Relaxed crystal structures

Li4CuNBr2 (Immm), relaxed in r2SCAN:
{"group": "Immm", "cell": {"a": 3.675, "b": 6.278, "c": 11.933}, "sites": [["Li", "8l", 0, 0.2855, 0.3783], ["Cu", "2a", 0, 0, 0], ["N", "2b", 0, 0.5, 0.5], ["Br", "4j", 0.5, 0, 0.3205]]}

LiHf2Mo (Fm-3m), relaxed in r2SCAN:
{"group": "Fm-3m", "cell": {"a": 6.598}, "sites": [["Mo", "4a", 0, 0, 0], ["Li", "4b", 0.5, 0.5, 0.5], ["Hf", "8c", 0.25, 0.25, 0.25]]}

Li2Zr3Ge3 (P63/mcm), no spin, relaxed in r2SCAN:
{"group": "P6_3/mcm", "cell": {"a": 7.907, "c": 5.508}, "sites": [["Li", "4d", "1/3", "2/3", 0], ["Zr", "6g", 0.2641, 0, 0.25], ["Ge", "6g", 0.6178, 0, 0.25]]}

Li2Hf2As3 (R-3m), relaxed in r2SCAN:
{"group": "R-3m", "cell": {"a": 3.9, "c": 29.646}, "sites": [["As", "3a", 0, 0, 0], ["As", "6c", 0, 0, 0.2296], ["Hf", "6c", 0, 0, 0.3851], ["Li", "6c", 0, 0, 0.1382]]}

Li3Hf4As5 (P-3m1), relaxed in r2SCAN:
{"group": "P-3m1", "cell": {"a": 3.945, "c": 15.517}, "sites": [["As", "1a", 0, 0, 0], ["Hf", "2d", "1/3", "2/3", 0.1028], ["As", "2d", "1/3", "2/3", 0.8063], ["Hf", "2c", 0, 0, 0.2857], ["As", "2d", "1/3", "2/3", 0.3913], ["Li", "2d", "1/3", "2/3", 0.5675], ["Li", "1b", 0, 0, 0.5]]}

Li3Hf4As5 (R-3m), no spin, relaxed in r2SCAN:
{"group": "R-3m", "cell": {"a": 3.91, "c": 47.887}, "sites": [["As", "3a", 0, 0, 0], ["Hf", "6c", 0, 0, 0.3639], ["As", "6c", 0, 0, 0.7311], ["Hf", "6c", 0, 0, 0.4308], ["As", "6c", 0, 0, 0.131], ["Li", "6c", 0, 0, 0.1883], ["Li", "3b", 0, 0, 0.5]]}

Li3Zr4As5 (P-3m1), relaxed in r2SCAN:
{"group": "P-3m1", "cell": {"a": 3.972, "c": 15.728}, "sites": [["As", "1a", 0, 0, 0], ["Zr", "2d", "1/3", "2/3", 0.1024], ["As", "2d", "1/3", "2/3", 0.8057], ["Zr", "2c", 0, 0, 0.287], ["As", "2d", "1/3", "2/3", 0.3933], ["Li", "2d", "1/3", "2/3", 0.5663], ["Li", "1b", 0, 0, 0.5]]}

LiHfAs2 (R-3m), no spin, relaxed in r2SCAN:
{"group": "R-3m", "cell": {"a": 3.829, "c": 19.168}, "sites": [["Li", "3a", 0, 0, 0], ["Hf", "3b", 0, 0, 0.5], ["As", "6c", 0, 0, 0.2468]]}

Li5Zr6As8 (R-3m), relaxed in r2SCAN:
{"group": "R-3m", "cell": {"a": 3.968, "c": 76.687}, "sites": [["Li", "3a", 0, 0, 0], ["Li", "6c", 0, 0, 0.3469], ["Li", "6c", 0, 0, 0.8444], ["Zr", "6c", 0, 0, 0.0439], ["Zr", "6c", 0, 0, 0.7486], ["Zr", "6c", 0, 0, 0.4556], ["As", "6c", 0, 0, 0.6886], ["As", "6c", 0, 0, 0.3959], ["As", "6c", 0, 0, 0.1024], ["As", "6c", 0, 0, 0.8092]]}

Li2Zr2As3 (R-3m), no spin, relaxed in r2SCAN:
{"group": "R-3m", "cell": {"a": 3.927, "c": 29.882}, "sites": [["As", "3a", 0, 0, 0], ["As", "6c", 0, 0, 0.2288], ["Zr", "6c", 0, 0, 0.3853], ["Li", "6c", 0, 0, 0.1383]]}
